Relaxed crystal structures

Sr6TaO8 (Fm-3m), relaxed in r2SCAN:
{"group": "Fm-3m", "cell": {"a": 10.187}, "sites": [["Sr", "24d", 0, 0.25, 0.25], ["Ta", "4a", 0, 0, 0], ["O", "8c", 0.25, 0.25, 0.25], ["O", "24e", 0.1972, 0, 0]]}

TiTa2O6 (P-1), relaxed in r2SCAN:
{"group": "P-1", "cell": {"a": 5.638, "b": 7.327, "c": 11.165, "alpha": 99.38, "beta": 103.59, "gamma": 109.03}, "sites": [["Ti", "2i", 0.234, 0.1437, 0.0838], ["Ti", "2i", 0.2631, 0.8454, 0.4266], ["Ta", "2i", 0.2336, 0.3258, 0.4125], ["Ta", "2i", 0.2516, 0.4967, 0.7582], ["Ta", "2i", 0.2731, 0.6867, 0.0914], ["Ta", "2i", 0.2827, 0.0175, 0.7607], ["O", "2i", 0.0779, 0.8456, 0.0259], ["O", "2i", 0.086, 0.531, 0.3677], ["O", "2i", 0.0968, 0.8334, 0.5659], ["O", "2i", 0.1032, 0.1656, 0.2353], ["O", "2i", 0.1072, 0.4984, 0.8972], ["O", "2i", 0.1111, 0.2011, 0.6983], ["O", "2i", 0.3792, 0.8305, 0.2767], ["O", "2i", 0.3897, 0.7906, 0.7895], ["O", "2i", 0.3958, 0.4679, 0.1374], ["O", "2i", 0.3977, 0.1394, 0.4657], ["O", "2i", 0.3999, 0.1672, 0.9506], ["O", "2i", 0.4071, 0.4978, 0.597]]}

Ta2VO6 (P42/mnm), relaxed in r2SCAN:
{"group": "P4_2/mnm", "cell": {"a": 4.773, "c": 9.105}, "sites": [["Ta", "4e", 0, 0, 0.3303], ["V", "2a", 0, 0, 0], ["O", "4f", 0.3114, 0.3114, 0], ["O", "8j", 0.2958, 0.2958, 0.3252]]}

MgTa2O6 (P42/mnm), no spin, relaxed in r2SCAN:
{"group": "P4_2/mnm", "cell": {"a": 4.724, "c": 9.191}, "sites": [["Ta", "4e", 0, 0, 0.3322], ["Mg", "2a", 0, 0, 0], ["O", "4f", 0.3106, 0.3106, 0], ["O", "8j", 0.2977, 0.2977, 0.3244]]}

IrTaO4 (I41md), relaxed in r2SCAN:
{"group": "I4_1md", "cell": {"a": 6.756, "c": 5.97}, "sites": [["Ir", "4a", 0, 0, 0], ["Ta", "4a", 0, 0, 0.4809], ["O", "8b", 0, 0.1978, 0.7387], ["O", "8b", 0, 0.2054, 0.2591]]}

TiTaO4 (I41md), relaxed in r2SCAN:
{"group": "I4_1md", "cell": {"a": 6.671, "c": 6.102}, "sites": [["Ti", "4a", 0, 0, 0], ["Ta", "4a", 0, 0, 0.4882], ["O", "8b", 0, 0.1995, 0.7391], ["O", "8b", 0, 0.2037, 0.2595]]}

NiTa2O6 (P42/mnm), relaxed in r2SCAN:
{"group": "P4_2/mnm", "cell": {"a": 4.728, "c": 9.084}, "sites": [["Ni", "2a", 0, 0, 0], ["Ta", "4e", 0, 0, 0.3312], ["O", "4f", 0.3092, 0.3092, 0], ["O", "8j", 0.2973, 0.2973, 0.3263]]}

Ni4Ta2O9 (P-3c1), relaxed in r2SCAN:
{"group": "P-3c1", "cell": {"a": 5.071, "c": 14.105}, "sites": [["Ni", "4d", "1/3", "2/3", 0.0109], ["Ni", "4d", "1/3", "2/3", 0.3146], ["Ta", "4c", 0, 0, 0.1434], ["O", "6f", 0.293, 0, 0.25], ["O", "12g", 0.0207, 0.3472, 0.9163]]}

RuTaO4 (I41md), relaxed in r2SCAN:
{"group": "I4_1md", "cell": {"a": 6.762, "c": 5.887}, "sites": [["Ru", "4a", 0, 0, 0], ["Ta", "4a", 0, 0, 0.4779], ["O", "8b", 0, 0.2011, 0.7364], ["O", "8b", 0, 0.2097, 0.2547]]}

FeTaO4 (I41md), relaxed in r2SCAN:
{"group": "I4_1md", "cell": {"a": 6.615, "c": 6.076}, "sites": [["Fe", "4a", 0, 0, 0], ["Ta", "4a", 0, 0, 0.487], ["O", "8b", 0, 0.1974, 0.7405], ["O", "8b", 0, 0.1992, 0.2525]]}

CuTa2O6 (P42/mnm), relaxed in r2SCAN:
{"group": "P4_2/mnm", "cell": {"a": 4.696, "c": 9.267}, "sites": [["Cu", "2a", 0, 0, 0], ["Ta", "4e", 0, 0, 0.3316], ["O", "4f", 0.3054, 0.3054, 0], ["O", "8j", 0.2952, 0.2952, 0.3212]]}

NiTaO4 (I41md), relaxed in r2SCAN:
{"group": "I4_1md", "cell": {"a": 6.591, "c": 5.859}, "sites": [["Ni", "4a", 0, 0, 0], ["Ta", "4a", 0, 0, 0.4942], ["O", "8b", 0, 0.1921, 0.2446], ["O", "8b", 0, 0.1969, 0.7563]]}

ScTaO4 (I41md), relaxed in r2SCAN:
{"group": "I4_1md", "cell": {"a": 6.728, "c": 6.288}, "sites": [["Sc", "4a", 0, 0, 0], ["Ta", "4a", 0, 0, 0.489], ["O", "8b", 0, 0.1984, 0.7369], ["O", "8b", 0, 0.1928, 0.2651]]}
